Relaxed crystal structures

Ti2Co21B6 (Fm-3m), relaxed in r2SCAN:
{"group": "Fm-3m", "cell": {"a": 10.417}, "sites": [["Ti", "8c", 0.25, 0.25, 0.25], ["Co", "4a", 0, 0, 0], ["Co", "32f", 0.3823, 0.3823, 0.3823], ["Co", "48h", 0, 0.1715, 0.1715], ["B", "24e", 0.2747, 0, 0]]}

W2Co21B6 (Fm-3m), relaxed in r2SCAN:
{"group": "Fm-3m", "cell": {"a": 10.405}, "sites": [["W", "8c", 0.25, 0.25, 0.25], ["Co", "4a", 0, 0, 0], ["Co", "32f", 0.3822, 0.3822, 0.3822], ["Co", "48h", 0, 0.1713, 0.1713], ["B", "24e", 0.275, 0, 0]]}

Zr2Co21B6 (Fm-3m), relaxed in r2SCAN:
{"group": "Fm-3m", "cell": {"a": 10.542}, "sites": [["Zr", "8c", 0.25, 0.25, 0.25], ["Co", "4a", 0, 0, 0], ["Co", "32f", 0.3865, 0.3865, 0.3865], ["Co", "48h", 0, 0.1717, 0.1717], ["B", "24e", 0.2704, 0, 0]]}

Fe2Co21B6 (Fm-3m), relaxed in r2SCAN:
{"group": "Fm-3m", "cell": {"a": 10.398}, "sites": [["Fe", "8c", 0.25, 0.25, 0.25], ["Co", "4a", 0, 0, 0], ["Co", "32f", 0.3802, 0.3802, 0.3802], ["Co", "48h", 0, 0.1699, 0.1699], ["B", "24e", 0.2784, 0, 0]]}
